Relaxed structures from a DFT study of a free-standing 0.48 nm diameter [2-1-10] nanowire of NbSi2 (P6222); 6 atoms per repeat

They can include metastable forms, forms that only their symmetry keeps from distorting, and reference structures, such as a clean host or a free molecule. Many lattices were held, and may come from another functional.

A wire (2 Nb and 4 Si atoms), relaxed in PBEsol:
6
Lattice="4.8062 0 0 0 14.6 0 0 -7.3 12.644" pbc="T F F"
Nb 1.881 3.649 5.215
Si 4.148 2.407 5.333
Si 4.158 4.874 5.306
Si 0.669 2.419 7.329
Si 0.658 4.887 7.32
Nb 2.936 3.664 7.429

A wire (2 Nb and 4 Si atoms), relaxed in PBEsol:
6
Lattice="4.8062 0 0 0 14.6 0 0 -7.3 12.644" pbc="T F F"
Si 3.603 2.508 4.94
Si 3.607 4.792 4.94
Nb 1.202 3.65 5.309
Nb 3.604 3.65 7.335
Si 1.203 2.508 7.704
Si 1.199 4.792 7.704

A wire (2 Nb and 4 Si atoms), relaxed in r2SCAN:
6
Lattice="4.8062 0 0 0 14.6 0 0 -7.3 12.644" pbc="T F F"
Nb 1.88 3.646 5.21
Si 4.157 2.412 5.326
Si 4.162 4.871 5.303
Si 0.66 2.425 7.335
Si 0.654 4.885 7.323
Nb 2.936 3.661 7.434
